Relaxed structures: amorphous SiO2/HfO2 with an oxide layer of 50% Be and 50% Sc

Each slab has the added oxide between SiO2 below and HfO2 above. Learned potentials melted, quenched and relaxed it. DFT then relaxed only its middle, for up to 12 steps.

A slab (Be4Hf24O106Sc4Si24), relaxed in r2SCAN:
162
Lattice="10.5 0 0 0 10.5 0 0 0 28" pbc="T T F"
O 7.487 4.775 5.184
O 4.785 4.361 5.293
O 6.222 2.207 5.456
O 9.976 4.324 5.617
O 9.567 6.902 5.649
O 2.153 3.563 5.653
Si 6.265 3.812 5.742
O 0.274 1.742 5.943
Si 8.825 5.439 5.947
O 1.538 8.068 5.869
O 9.984 9.557 6.038
O 6.051 10.086 6.016
O 8.296 1.01 6.11
Si 0.625 3.317 6.187
Si 3.409 4.463 6.176
O 2.889 5.972 6.198
O 4.306 8.141 6.273
Si 6.728 1.001 6.44
Si 10.488 8.053 6.387
Si 9.77 0.587 6.53
Si 2.859 7.511 6.637
Si 5.507 8.925 7.019
O 6.395 3.799 7.363
O 8.242 5.737 7.433
O 6.797 7.999 7.457
O 0.604 3.731 7.741
O 3.838 4.085 7.71
O 0.049 7.833 8.039
O 9.853 0.628 8.137
O 6.477 1.127 8.068
O 2.609 7.785 8.221
Si 7.15 6.618 8.25
O 4.895 9.647 8.338
Si 5.287 4.387 8.372
O 5.663 5.964 8.438
Si 1.288 8.303 8.987
Si 5.694 0.239 9.224
O 1.253 9.909 9.207
O 9.342 3.138 9.349
Si 0.463 3.478 9.296
Si 0.323 0.707 9.399
O 1.245 2.031 9.521
O 7.815 6.69 9.733
O 5.365 3.718 9.865
O 4.465 0.898 10.13
O 6.727 10.069 10.242
O 0.737 4.556 10.413
O 1.342 7.799 10.536
O 9.746 0.875 10.641
Si 8.979 2.332 10.671
O 7.37 2.272 10.816
Si 6.316 3.478 11.151
Si 7.785 6.332 11.321
Si 3.759 0.517 11.541
O 2.39 10.12 11.53
O 6.924 4.925 11.579
Be 10.439 4.588 11.747
Si 1.727 8.685 11.834
O 9.414 3.234 11.965
O 9.273 6.045 11.983
O 7.056 7.554 12.066
Sc 6.813 9.495 12.074
O 3.353 1.872 12.367
O 4.854 10.197 12.439
O 5.755 2.789 12.54
O 0.241 8.8 12.637
O 2.73 7.809 12.761
O 8.545 0.096 12.926
O 0.829 4.981 13.092
Si 4.406 2.467 13.456
Sc 8.513 2.19 13.569
Si 9.64 9.612 13.615
Hf 10.438 6.638 13.678
O 4.104 3.905 14.11
Be 4.835 10.062 14.063
O 10.312 2.387 14.22
O 8.791 8.268 14.182
O 6.344 9.442 14.25
Si 2.902 7.872 14.414
O 4.606 1.273 14.6
O 7.236 4.101 14.728
Sc 0.962 3.882 14.835
Hf 5.569 5.215 14.774
O 3.582 9.312 14.781
O 10.404 10.261 14.824
O 1.382 7.525 14.863
O 3.794 6.58 15.006
O 6.661 6.879 15.014
Si 7.282 8.354 15.01
O 10.088 5.59 15.262
O 8.164 1.721 15.479
O 1.913 2.089 15.675
Hf 0.015 1.321 16.032
Hf 3.374 0.815 16.378
O 10.002 3.364 16.524
Hf 8.07 3.699 16.495
O 7.632 9.024 16.454
O 5.156 4.72 16.642
O 1.812 4.673 16.683
Sc 7.097 0.622 16.831
O 1.785 10.208 16.902
O 5.159 10.435 17.002
Hf 3.469 5.997 17.068
Hf 0.043 5.906 17.255
O 8.485 5.527 17.35
O 9.085 0.457 17.477
O 6.745 2.528 17.549
O 4.631 7.433 17.557
O 1.93 7.03 17.781
O 10.135 7.8 17.759
O 3.613 2.287 17.852
O 0.635 1.831 18.235
Be 7.392 6.084 18.308
Hf 1.764 3.411 18.401
Hf 1.656 8.901 18.398
Hf 8.624 8.905 18.379
Be 10.094 0.819 18.547
Hf 5.251 3.548 18.453
Hf 5.343 8.963 18.466
O 7.147 7.562 18.627
O 3.524 4.753 18.836
O 0.322 4.795 18.901
O 7.008 10.173 18.911
O 6.662 4.891 18.957
O 3.471 9.677 18.972
O 0.006 9.936 19.079
O 1.763 3.497 20.6
O 5.265 3.494 20.598
O 8.76 3.496 20.597
O 1.767 8.747 20.604
O 5.261 8.745 20.598
O 8.762 8.745 20.601
O 1.763 0.775 20.796
O 5.261 0.773 20.797
O 8.762 0.772 20.794
O 1.763 6.025 20.794
O 5.263 6.022 20.792
O 8.763 6.024 20.795
Hf 0.012 4.912 21.082
Hf 3.513 4.91 21.081
Hf 7.012 4.91 21.081
Hf 0.012 10.162 21.085
Hf 3.511 10.16 21.086
Hf 7.01 10.16 21.082
Hf 1.762 2.248 22.184
Hf 5.262 2.248 22.185
Hf 8.761 2.248 22.182
Hf 1.764 7.496 22.186
Hf 5.263 7.497 22.182
Hf 8.763 7.497 22.185
O 0.012 1.103 22.609
O 3.51 1.101 22.611
O 7.012 1.102 22.607
O 0.009 3.544 22.556
O 3.513 3.543 22.556
O 7.012 3.544 22.559
O 3.514 6.349 22.607
O 0.014 6.351 22.609
O 7.013 6.351 22.606
O 0.011 8.793 22.56
O 3.516 8.792 22.562
O 7.01 8.793 22.557

A slab (Be4Hf24O106Sc4Si24), relaxed in r2SCAN:
162
Lattice="10.5 0 0 0 10.5 0 0 0 28" pbc="T T F"
O 8.751 1.072 5.129
O 0.899 1.515 5.245
O 9.747 3.645 5.336
O 7.981 8.925 5.406
O 6.188 0.344 5.606
O 9.071 6.394 5.613
O 3.649 1.097 5.66
Si 9.928 2.061 5.716
Si 7.746 10.481 5.846
O 7.373 4.471 5.985
Si 8.949 4.845 6.118
Si 2.13 1.106 6.244
Si 8.864 7.868 6.288
O 10.311 8.581 6.367
Si 5.07 1.144 6.459
O 5.533 2.681 6.625
O 1.906 10.106 6.821
Si 6.373 3.944 7.136
O 9.815 1.931 7.345
O 2.064 2.247 7.377
O 8.029 0.079 7.452
O 5.334 5.141 7.476
Si 0.784 9.171 7.504
O 9.45 4.824 7.675
O 8.181 7.773 7.773
O 4.922 0.519 7.959
O 1.421 7.861 8.189
Si 9.256 0.728 8.284
O 7.304 3.575 8.429
O 10.433 10.126 8.516
O 3.167 4.187 8.626
Si 4.35 5.271 8.745
Si 2.384 2.801 8.841
O 3.718 6.763 8.824
Si 8.528 4.493 8.984
Si 4.325 0.505 9.436
O 0.829 5.618 9.414
O 7.818 5.849 9.448
Si 8.233 7.391 9.366
Si 0.81 7.198 9.546
O 3.189 1.625 9.615
O 3.719 9.492 9.602
O 8.873 1.139 9.764
O 1.138 3.049 9.795
O 9.783 7.663 9.879
Si 3.551 7.932 9.952
O 5.021 4.934 10.17
O 9.41 4.06 10.261
O 5.502 0.963 10.433
Si 0.503 4.385 10.435
O 7.096 7.993 10.371
O 2.036 7.621 10.603
O 4.55 7.631 11.183
Si 8.759 1.199 11.388
O 7.557 2.299 11.566
Si 6.136 7.53 11.64
Si 6.036 1.826 11.699
O 1.155 4.833 11.83
Si 5.114 4.797 11.78
O 8.056 10.336 11.975
O 5.274 3.2 12.061
O 6.233 5.96 12.137
O 10.071 1.556 12.193
O 3.784 5.027 12.699
Sc 2.293 6.689 12.68
O 6.398 8.565 12.833
O 5.787 0.773 12.931
O 1.171 8.165 13.148
Si 6.962 10.058 13.164
Sc 1.962 3.687 13.464
O 2.287 1.708 13.787
O 3.816 7.265 14.011
Sc 0.056 1.488 14.114
O 0.225 3.627 14.273
O 1.866 5.624 14.401
O 4.097 9.881 14.44
Si 0.668 8.639 14.599
Be 3.403 8.603 14.616
O 7.481 10.242 14.633
Hf 4.075 1.221 14.674
O 0.127 10.116 14.729
Hf 3.97 5.502 14.95
O 5.818 4.748 15.169
O 10.069 7.549 15.168
O 8.958 2.003 15.311
O 5.922 2.06 15.308
O 3.162 3.565 15.319
Sc 0.094 5.293 15.375
Be 7.788 0.942 15.513
O 2.067 8.521 15.555
Si 5.993 3.449 16.094
O 3.652 1.071 16.675
O 8.688 5.754 16.713
O 3.848 6.158 16.818
O 0.585 3.98 16.895
O 0.729 1.492 17.018
O 7.86 0.843 17.099
Hf 2.447 2.745 17.142
Hf 9.32 7.625 17.095
O 7.272 3.471 17.172
O 0.84 6.654 17.183
Hf 9.316 2.449 17.253
O 4.796 3.5 17.309
Hf 2.704 7.826 17.398
O 4.517 8.725 17.377
O 7.515 8.395 17.487
Be 5.952 8.222 18.089
O 9.873 9.327 18.191
Be 5.92 2.957 18.404
Hf 4.3 0.051 18.483
O 2.363 9.464 18.518
Hf 0.805 0.225 18.597
O 2.529 4.181 18.566
Hf 0.697 5.234 18.581
Hf 7.812 5.202 18.556
Hf 4.365 5.251 18.635
Hf 7.885 10.148 18.61
O 9.403 4.006 18.757
O 5.918 6.742 18.83
O 9.489 1.308 19.017
O 2.534 1.501 18.98
O 5.779 1.553 18.966
O 9.426 6.635 19.016
O 2.609 6.662 19.078
O 6.011 9.522 19.052
O 6.075 4.248 19.233
O 0.743 0.297 20.671
O 4.245 0.292 20.669
O 7.749 0.291 20.669
O 0.751 5.548 20.676
O 4.243 5.54 20.673
O 7.744 5.542 20.671
O 0.746 2.825 20.862
O 4.246 2.818 20.866
O 7.748 2.818 20.865
O 0.748 8.074 20.865
O 4.246 8.067 20.868
O 7.748 8.068 20.866
Hf 2.494 1.707 21.151
Hf 5.996 1.705 21.153
Hf 9.498 1.706 21.155
Hf 2.496 6.955 21.16
Hf 5.996 6.954 21.157
Hf 9.498 6.957 21.155
Hf 0.747 4.291 22.257
Hf 4.245 4.29 22.257
Hf 7.747 4.289 22.255
Hf 0.747 9.543 22.255
Hf 4.247 9.541 22.253
Hf 7.748 9.541 22.254
O 2.495 0.336 22.624
O 5.996 0.334 22.626
O 9.495 0.334 22.63
O 2.497 5.584 22.636
O 5.995 5.583 22.629
O 9.494 5.583 22.627
O 2.494 3.142 22.68
O 5.997 3.141 22.679
O 9.498 3.142 22.683
O 2.497 8.395 22.683
O 5.997 8.393 22.68
O 9.498 8.392 22.682

A slab (Be4Hf24O106Sc4Si24), relaxed in r2SCAN:
162
Lattice="10.5 0 0 0 10.5 0 0 0 29" pbc="T T F"
O 8.5 3.417 5.309
O 6.526 1.433 5.827
Si 7.221 2.867 6.228
O 3.839 0.305 6.397
O 5.876 3.805 6.441
Si 9.366 3.855 6.698
Si 5.399 0.698 6.793
O 0.466 3.497 6.918
O 9.153 5.465 6.851
O 6.089 9.77 7.061
O 1.533 9.385 7.248
Si 2.679 0.043 7.545
O 3.312 3.668 7.542
O 8.234 2.994 7.581
O 7.688 7.738 7.639
O 1.906 1.447 7.777
Si 1.785 3.06 7.843
Si 4.943 3.433 7.752
O 5.182 1.82 7.984
Si 8.811 6.591 7.972
O 10.291 7.312 8.164
Si 6.584 8.789 8.229
Si 1.046 8.331 8.427
O 5.672 4.279 8.932
O 2.461 7.602 8.87
O 5.242 8.067 8.851
O 3.459 9.999 8.891
O 8.081 5.749 9.169
O 1.367 3.552 9.34
O 7.314 9.8 9.277
Si 3.756 8.474 9.422
O 0.505 9.265 9.641
Si 6.765 5.038 9.829
O 5.85 6.03 10.741
O 7.397 3.993 10.874
Si 7.538 9.761 10.875
Si 1.347 3.374 10.959
O 3.863 8.527 11.026
Si 0.019 8.79 11.13
O 0.046 7.174 11.264
O 9.01 9.304 11.272
O 6.527 8.627 11.378
O 0.119 2.409 11.482
O 7.207 0.668 11.627
O 2.662 2.63 11.636
O 1.192 4.852 11.585
Si 5.087 8.595 12.093
Si 5.375 5.816 12.276
Si 0.148 5.891 12.251
O 0.918 9.433 12.288
Si 7.857 4.34 12.379
O 9.221 5.153 12.366
O 4.224 4.819 12.614
Si 7.687 1.31 13.031
Si 10.456 1.934 13.043
O 5.062 7.252 12.958
O 5.069 9.877 13.016
O 7.742 2.906 13.061
O 6.766 5.353 13.102
O 9.245 0.878 13.23
Si 2.799 2.255 13.211
O 1.466 1.131 13.403
O 0.542 6.4 13.729
Si 1.375 9.86 13.787
O 4.085 1.53 13.854
O 10.444 3.149 14.024
Be 3.729 4.872 14.101
O 2.637 3.536 14.169
O 2.781 9.287 14.201
Si 5.102 0.313 14.307
O 6.651 0.986 14.282
O 3.026 6.231 14.694
O 0.261 9.713 14.915
Si 1.466 6.301 15.06
O 4.847 4.366 15.25
Sc 6.467 5.629 15.286
O 7.978 4.198 15.405
Sc 3.641 8.211 15.736
O 4.85 10.125 15.72
Sc 9.816 3.598 15.834
O 5.365 7.284 15.817
O 1.032 5.084 16.041
O 1.369 7.634 16.036
Hf 3.396 3.045 16.079
Be 0.302 8.803 16.123
O 2.047 1.53 16.218
Sc 6.968 2.598 16.257
O 7.772 6.804 16.409
O 8.894 1.878 16.464
O 4.946 2.034 16.682
Be 6.426 7.615 16.906
O 10.344 9.521 17.52
O 3.2 9.364 17.611
O 2.874 3.991 17.736
O 7.007 4.016 17.739
O 6.353 9.063 17.701
Hf 1.651 0.365 17.764
O 9.921 4.309 17.814
Hf 5.028 0.308 17.95
O 6.905 1.192 17.918
O 10.194 6.777 17.982
Hf 1.486 5.699 18.117
Hf 8.32 5.824 18.092
O 3.357 6.572 18.142
Hf 8.843 0.638 18.158
O 6.244 6.525 18.291
O 0.202 1.569 18.565
O 3.053 1.319 18.71
Be 4.827 6.081 18.964
Hf 6.777 3.058 19.442
Hf 3.128 8.27 19.438
Hf 10.195 8.312 19.365
O 5.128 2.004 19.542
Hf 3.456 3.14 19.477
Hf 10.086 3.277 19.477
Hf 6.509 8.204 19.515
O 8.502 2.012 19.644
O 8.365 7.288 19.555
O 1.423 7.153 19.667
O 8.602 9.809 19.722
O 1.429 4.341 19.791
O 4.911 4.602 19.762
O 1.439 9.716 19.753
O 4.934 9.798 19.791
O 8.421 4.565 19.918
O 4.791 7.252 20.063
O 3.188 3.422 21.529
O 6.685 3.426 21.532
O 10.191 3.43 21.527
O 3.19 8.674 21.52
O 6.689 8.677 21.524
O 10.189 8.679 21.528
O 3.191 0.701 21.722
O 6.691 0.705 21.717
O 10.191 0.706 21.715
O 3.189 5.948 21.716
O 6.691 5.952 21.719
O 10.188 5.956 21.726
Hf 1.436 4.837 22.011
Hf 4.939 4.833 22.01
Hf 8.44 4.84 22.013
Hf 1.44 10.088 22.006
Hf 4.941 10.087 22.006
Hf 8.441 10.088 22.007
Hf 3.19 2.171 23.113
Hf 6.691 2.171 23.113
Hf 10.191 2.173 23.109
Hf 3.19 7.421 23.104
Hf 6.69 7.424 23.108
Hf 10.19 7.426 23.113
O 1.438 1.022 23.535
O 4.943 1.024 23.534
O 8.441 1.023 23.535
O 1.436 3.465 23.485
O 4.935 3.466 23.489
O 8.442 3.464 23.483
O 1.442 6.275 23.537
O 4.94 6.275 23.53
O 8.438 6.276 23.541
O 1.442 8.716 23.479
O 4.939 8.716 23.478
O 8.439 8.718 23.481

A slab (Be4Hf24O106Sc4Si24), relaxed in r2SCAN:
162
Lattice="10.5 0 0 0 10.5 0 0 0 28" pbc="T T F"
O 1.021 2.878 5.227
O 8.848 3.365 5.207
O 9.662 0.844 5.357
O 3.728 3.622 5.392
O 1.872 5.429 5.413
O 8.555 5.945 5.436
O 8.934 8.699 5.354
O 5.6 1.878 5.695
Si 10.038 2.383 5.747
O 6.349 4.383 5.688
Si 2.183 3.877 5.822
Si 7.954 4.515 5.953
O 3.03 7.819 6.041
Si 5.149 3.364 6.14
Si 8.817 10.15 6.089
Si 9.135 7.288 6.155
O 4.617 9.996 6.209
O 7.244 10.468 6.206
O 0.26 7.228 6.333
Si 1.817 6.752 6.369
Si 5.798 0.552 6.585
Si 4.233 8.568 6.876
O 5.679 7.827 7.071
O 10.024 2.492 7.374
O 2.139 3.711 7.443
O 8.223 7.359 7.514
O 8.171 4.303 7.568
O 9.385 9.998 7.59
O 4.959 3.397 7.768
O 2.187 6.271 7.88
O 5.723 0.973 8.167
Si 6.803 7.678 8.24
Si 9.48 3.697 8.316
O 0.044 4.913 8.419
O 3.749 8.803 8.39
O 1.15 9.013 8.387
Si 1.66 4.864 8.475
Si 5.52 2.372 8.906
Si 10.202 9.527 8.871
O 6.33 6.384 9.1
O 6.926 8.951 9.196
O 6.84 3.152 9.325
Si 2.496 8.804 9.37
O 0.117 0.378 9.739
O 9.147 3.477 9.933
O 2.38 4.803 9.912
O 9.247 8.76 10.055
O 2.501 7.472 10.307
O 2.6 10.147 10.259
O 5.033 1.883 10.38
Si 7.663 3.636 10.587
Si 6.106 6.273 10.696
Si 7.477 8.974 10.77
Si 2.924 6.01 10.883
Si 1.221 0.19 10.954
O 4.555 5.905 11.035
O 7.026 0.018 11.139
O 7.16 5.081 11.162
O 6.568 7.692 11.335
Si 6.099 1.318 11.508
Be 9.881 8.908 11.518
O 1.464 1.543 11.766
O 7.221 2.625 11.847
O 0.687 9.459 11.835
O 2.141 5.756 12.264
O 8.558 8.713 12.295
O 5.293 1.136 12.817
Si 1.469 1.839 13.379
O 1.454 3.481 13.447
Be 6.979 3.518 13.397
Si 1.466 5.063 13.578
O 5.513 3.627 13.867
O 10.479 5.731 13.92
Si 8.675 8.444 13.943
O 2.774 1.193 14.069
O 0.135 1.268 14.059
O 8.143 4.137 14.137
Be 8.907 5.452 14.064
O 4.778 6.769 14.235
O 10.255 8.64 14.292
O 8.215 6.918 14.372
Hf 4.648 1.724 14.617
O 8.015 9.76 14.666
O 2.261 5.698 14.839
O 5.303 10.171 14.834
Be 6.777 0.15 15.003
Hf 4.65 5.009 15.089
O 6.755 1.667 15.321
Hf 4.676 8.398 15.296
Sc 9.864 0.178 15.407
O 3.558 3.299 15.434
Hf 0.801 7.232 15.393
O 2.473 8.283 15.638
Sc 7.807 3.186 16.264
O 6.328 5.084 16.264
O 6.364 8.025 16.29
O 9.287 1.742 16.647
O 9.448 7.903 16.619
Hf 7.781 6.679 16.653
O 4.172 1.253 16.828
O 8.954 4.951 16.809
O 0.608 10.137 16.886
O 3.899 5.178 17.091
Hf 2.95 3.096 17.335
O 0.98 6.519 17.296
O 4.183 8.626 17.256
Hf 2.696 10.172 17.458
O 1.202 3.87 17.634
Sc 2.919 7.031 17.679
O 6.538 3.096 17.968
O 1.877 1.46 18.067
Hf 10.366 1.502 18.34
O 6.608 10.257 18.285
Hf 5.524 4.97 18.403
Hf 10.253 4.981 18.35
O 6.817 6.571 18.432
Hf 10.414 8.52 18.375
Hf 5.527 1.317 18.487
Sc 5.771 8.464 18.544
O 1.899 8.639 18.485
O 4.151 3.268 18.937
O 9.442 3.21 18.979
O 4.278 6.686 19.048
O 9.486 6.789 18.997
O 9.536 10.255 18.962
O 4.011 10.414 19.028
O 0.139 1.497 20.606
O 5.392 1.5 20.626
O 0.139 4.992 20.61
O 5.39 4.998 20.625
O 0.14 8.497 20.608
O 5.392 8.494 20.624
O 2.864 1.496 20.813
O 8.111 1.493 20.809
O 2.865 4.992 20.815
O 8.11 4.994 20.803
O 2.866 8.497 20.814
O 8.111 8.493 20.8
Hf 3.982 3.244 21.111
Hf 9.228 3.244 21.088
Hf 3.982 6.745 21.108
Hf 9.23 6.743 21.088
Hf 3.98 10.246 21.107
Hf 9.228 10.243 21.087
Hf 1.387 1.493 22.196
Hf 6.646 1.492 22.207
Hf 1.391 4.991 22.198
Hf 6.647 4.993 22.204
Hf 1.391 8.494 22.195
Hf 6.648 8.491 22.203
O 0.097 3.243 22.563
O 2.539 3.241 22.632
O 5.352 3.248 22.584
O 7.795 3.244 22.621
O 0.098 6.744 22.562
O 2.537 6.744 22.625
O 5.351 6.745 22.584
O 7.796 6.743 22.619
O 0.095 10.249 22.561
O 2.536 10.244 22.628
O 5.351 10.246 22.579
O 7.794 10.238 22.621

A slab (Be4Hf24O106Sc4Si24), relaxed in r2SCAN:
162
Lattice="10.5 0 0 0 10.5 0 0 0 28" pbc="T T F"
O 0.058 4.29 5.137
O 0.013 8.662 5.129
O 9.067 2.102 5.245
O 8.322 10.027 5.207
O 1.52 6.485 5.379
O 8.272 7.332 5.402
O 6.614 1.457 5.526
O 2.605 4.09 5.502
O 2.578 8.879 5.468
O 8.034 4.657 5.599
Si 9.26 3.594 5.806
Si 9.034 8.709 5.778
Si 8.101 0.973 5.881
Si 1.323 4.971 5.876
Si 1.286 8.006 5.857
O 4.821 10.1 5.892
O 4.25 2.17 5.986
O 4.728 7.453 6.023
O 4.949 4.838 6.324
Si 3.943 8.838 6.318
Si 5.319 1.043 6.382
Si 3.852 3.66 6.414
Si 8.076 6.075 6.406
Si 5.199 6.271 7.028
O 6.773 6.34 7.29
O 9.481 3.463 7.423
O 9.126 8.83 7.403
O 8.233 0.871 7.504
O 1.112 4.947 7.504
O 9.29 6.03 7.487
O 1.049 8.034 7.469
O 3.565 8.89 7.897
O 5.707 0.946 7.972
O 3.523 3.583 7.974
Si 10.117 4.784 8.127
Si 10.39 8.672 8.405
O 4.507 6.543 8.476
Si 7.152 0.854 8.723
O 1.491 1.993 8.751
O 0.359 10.1 8.995
Si 2.628 3.149 9.228
Si 4.073 7.932 9.169
O 10.026 7.649 9.554
Si 0.591 1.02 9.699
O 7.25 2.133 9.725
O 9.998 4.674 9.711
O 5.456 8.566 9.682
O 7.343 10.137 9.77
O 9.763 1.893 9.932
O 1.998 4.495 9.937
O 3.66 2.657 10.382
O 3.251 7.595 10.548
Si 6.171 9.531 10.724
Si 8.411 2.084 10.842
Si 0.677 4.766 10.831
Si 9.66 7.207 11.039
O 8.212 6.492 11.147
O 1.19 0.842 11.203
O 5.087 0.106 11.277
O 0.406 6.231 11.492
O 5.922 3.574 11.609
Si 4.374 3.245 11.721
O 8.659 3.444 11.714
O 5.713 6.258 11.733
O 9.614 8.582 11.888
O 8.654 0.993 12.018
Be 7.006 7.17 11.988
O 6.746 8.717 12.012
O 0.781 3.717 12.059
Sc 7.271 4.841 12.086
Hf 3.857 6.631 12.238
Be 1.663 0.069 12.415
O 3.575 4.53 12.404
Si 4.454 0.488 12.731
Hf 10.315 2.033 12.724
O 4.198 2.077 12.834
O 3.016 10.268 13.044
Si 9.837 9.063 13.405
O 0.404 10.316 13.403
O 7.421 6.649 13.584
O 2.325 6.351 13.704
O 4.618 7.792 13.747
O 5.562 0.072 13.827
O 1.56 2.028 13.82
Sc 2.026 3.964 13.887
O 0.033 7.82 14.125
Hf 6.51 8.657 14.169
O 8.501 9.509 14.237
O 0.184 5.11 14.301
O 9.4 2.477 14.415
Si 0.929 6.562 14.539
Sc 2.098 0.345 15.117
Be 7.384 6.195 15.12
Be 5.472 0.619 15.416
Sc 8.704 0.808 15.473
O 3.89 1.256 15.725
O 6.28 7.166 15.685
Hf 4.206 7.441 15.82
O 6.796 1.488 15.877
Hf 9.925 3.893 15.856
O 8.244 5.169 15.946
O 5.929 9.584 15.918
O 1.617 3.749 15.961
O 2.842 9.049 16.043
O 1.252 6.761 16.083
O 0.432 0.633 16.227
O 3.671 5.682 16.421
O 9.109 2.354 17.04
O 8.489 10.281 17.234
Hf 3.5 2.3 17.449
Hf 1.935 5.415 17.419
O 10.327 5.011 17.535
O 4.638 8.127 17.713
Hf 6.518 8.879 17.748
Hf 7.13 1.913 17.828
O 7.753 7.371 17.9
O 5.291 2.682 17.957
Hf 10.101 0.606 18.102
Hf 8.521 5.626 18.134
Hf 2.735 8.995 18.116
O 2.961 0.701 18.365
O 6.355 0.186 18.614
O 2.47 3.745 18.573
O 7.515 3.93 18.692
O 2.129 7.022 18.72
O 0.937 9.78 18.661
O 8.55 1.319 19.581
O 0.584 1.746 19.817
O 3.496 9.31 19.962
O 0.415 5.089 20.103
O 8.604 6.126 20.124
O 5.188 5.34 20.24
O 8.777 8.957 20.179
O 6.092 8.715 20.321
Hf 1.981 0.164 20.521
Hf 1.695 3.509 20.485
Hf 6.679 3.822 20.506
Hf 7.121 0.06 20.588
O 5.984 1.9 20.661
Hf 1.587 6.771 20.743
O 1.129 8.74 20.857
O 3.008 2.06 21.012
Hf 7.259 7.244 21.268
Hf 9.679 1.745 21.431
O 2.623 4.966 21.492
O 8.312 3.24 21.553
Hf 9.467 5.053 21.648
Hf 4.467 8.88 21.724
O 3.171 7.294 21.95
Hf 9.852 9.024 21.89
O 0.5 0.296 22.042
O 7.189 5.316 21.955
O 8.501 0.202 22.097
Hf 4.594 1.651 22.094
O 0.275 3.434 22.074
Hf 4.477 5.553 22.055
O 0.051 6.713 22.134
O 5.785 10.461 22.214
O 3.272 10.443 22.254
O 5.556 7.266 22.488
O 4.925 3.601 22.569
O 8.318 8.002 22.661

A slab (Be4Hf24O106Sc4Si24), relaxed in r2SCAN:
162
Lattice="10.5 0 0 0 10.5 0 0 0 28" pbc="T T F"
O 4.976 3.59 5.261
O 7.311 4.863 5.313
O 5.118 6.359 5.321
O 6.064 8.851 5.373
O 5.819 0.955 5.462
O 8.28 0.032 5.594
O 0.345 1.408 5.64
O 8.697 2.614 5.567
O 3.318 1.573 5.739
Si 5.746 4.946 5.777
Si 4.845 2.131 6.013
O 3.46 8.271 5.976
Si 6.719 10.214 5.998
Si 9.296 1.217 6.143
Si 8.514 4.124 6.125
O 9.864 5.05 6.071
Si 5.002 7.804 6.051
Si 1.825 1.175 6.317
O 1.703 10.051 6.323
O 1.164 7.209 6.528
Si 2.095 8.552 6.803
Si 0.31 5.913 7.102
O 5.679 4.941 7.41
O 5.481 2.404 7.523
O 1.847 2.175 7.605
O 7.958 3.794 7.621
O 6.62 9.999 7.635
O 5.318 7.782 7.651
O 9.252 0.925 7.773
O 1.253 4.799 7.835
Si 6.4 3.652 8.094
O 9.771 6.56 8.128
O 2.117 8.838 8.402
Si 1.799 3.466 8.584
Si 5.643 9.071 8.584
O 8.858 8.914 8.802
O 4.357 10.012 8.902
Si 9.046 0.025 9.076
O 3.151 3.807 9.422
Si 9.479 7.489 9.43
O 0.724 2.923 9.65
Si 3.107 9.205 9.57
O 6.375 3.699 9.678
O 7.982 0.978 9.881
O 10.339 0.074 10.075
O 3.578 7.781 10.124
O 6.246 8.777 10.079
O 0.289 7.999 10.273
O 8.663 6.523 10.448
O 2.229 9.875 10.744
Si 0.657 9.453 10.898
Si 3.31 4.129 11.026
Si 8.38 1.741 11.254
Si 0.675 2.828 11.254
Si 6.174 3.763 11.271
O 3.814 5.614 11.31
O 9.522 2.906 11.395
O 4.628 3.345 11.595
Si 3.576 7.149 11.607
O 1.844 3.915 11.704
Si 6.186 8.684 11.718
O 6.797 5.159 11.796
O 7.038 2.487 11.851
Si 8.004 6.286 11.956
O 1.062 1.554 12.144
O 7.413 7.785 12.213
O 8.616 0.578 12.34
O 4.842 7.899 12.289
O 2.262 7.309 12.526
O 0.323 9.372 12.506
O 6.065 10.019 12.644
O 8.94 5.915 13.204
Sc 10.34 0.775 13.411
Sc 7.199 1.365 13.789
Hf 1.414 8.392 13.908
O 3.184 9.245 14.14
Be 2.729 0.215 14.444
O 3.972 1.061 14.48
O 9.022 1.862 14.451
O 6.013 2.801 14.493
Hf 5.189 9.362 14.452
O 1.221 0.127 14.815
O 5.93 7.634 14.824
Si 4.571 2.443 15.111
O 3.583 3.708 15.072
O 0.505 7.136 15.126
O 6.665 0.064 15.183
Sc 9.432 5.716 15.159
O 10.436 3.998 15.305
Be 9.742 2.653 15.477
Be 3.654 5.003 15.802
O 7.625 5.756 16.284
O 2.387 5.548 16.587
O 4.93 5.482 16.624
O 4.971 9.266 16.646
O 4.916 2.008 16.701
Hf 6.3 7.211 16.68
O 10.216 1.995 16.793
O 2.292 8.997 16.801
O 10.303 9.162 16.773
O 2.202 2.087 16.887
O 7.447 2.143 16.99
Hf 1.182 0.278 17.084
Hf 1.127 3.865 17.083
Hf 6.499 0.291 17.222
Sc 6.628 3.975 17.169
Hf 1.045 7.328 17.211
O 10.279 5.617 17.329
O 7.49 8.714 17.335
Hf 3.762 9.046 18.286
Hf 3.709 2.094 18.355
Hf 8.959 2.161 18.391
O 8.166 4.09 18.425
Hf 3.826 5.58 18.395
Hf 9.161 9.194 18.381
O 2.683 0.283 18.526
O 2.697 3.896 18.541
O 7.964 0.363 18.624
Be 9.47 4.964 18.618
O 2.658 7.254 18.562
O 5.262 7.281 18.616
O 5.269 3.848 18.75
O 5.189 0.351 18.779
O 10.491 0.356 18.776
O 0.047 3.688 18.825
O 10.428 7.615 18.847
O 4.104 5.576 20.447
O 9.352 5.582 20.447
O 4.102 9.093 20.444
O 9.35 9.092 20.443
O 4.102 2.084 20.452
O 9.353 2.079 20.451
O 6.628 2.078 20.641
O 1.375 5.579 20.644
O 6.626 5.575 20.647
O 1.375 9.083 20.64
O 6.624 9.078 20.644
O 1.377 2.082 20.65
Hf 0.259 0.332 20.935
Hf 5.509 0.329 20.933
Hf 0.261 3.828 20.938
Hf 5.509 3.825 20.938
Hf 0.262 7.332 20.931
Hf 5.515 7.327 20.934
Hf 2.846 2.08 22.038
Hf 8.092 2.076 22.033
Hf 2.847 5.579 22.029
Hf 8.097 5.575 22.032
Hf 2.846 9.083 22.028
Hf 8.097 9.08 22.029
O 4.135 0.332 22.406
O 9.384 0.328 22.408
O 4.137 3.83 22.41
O 9.385 3.831 22.407
O 4.139 7.332 22.399
O 9.389 7.333 22.4
O 1.693 0.329 22.462
O 6.942 0.329 22.458
O 1.696 3.833 22.464
O 6.945 3.824 22.463
O 1.7 7.331 22.452
O 6.95 7.327 22.459
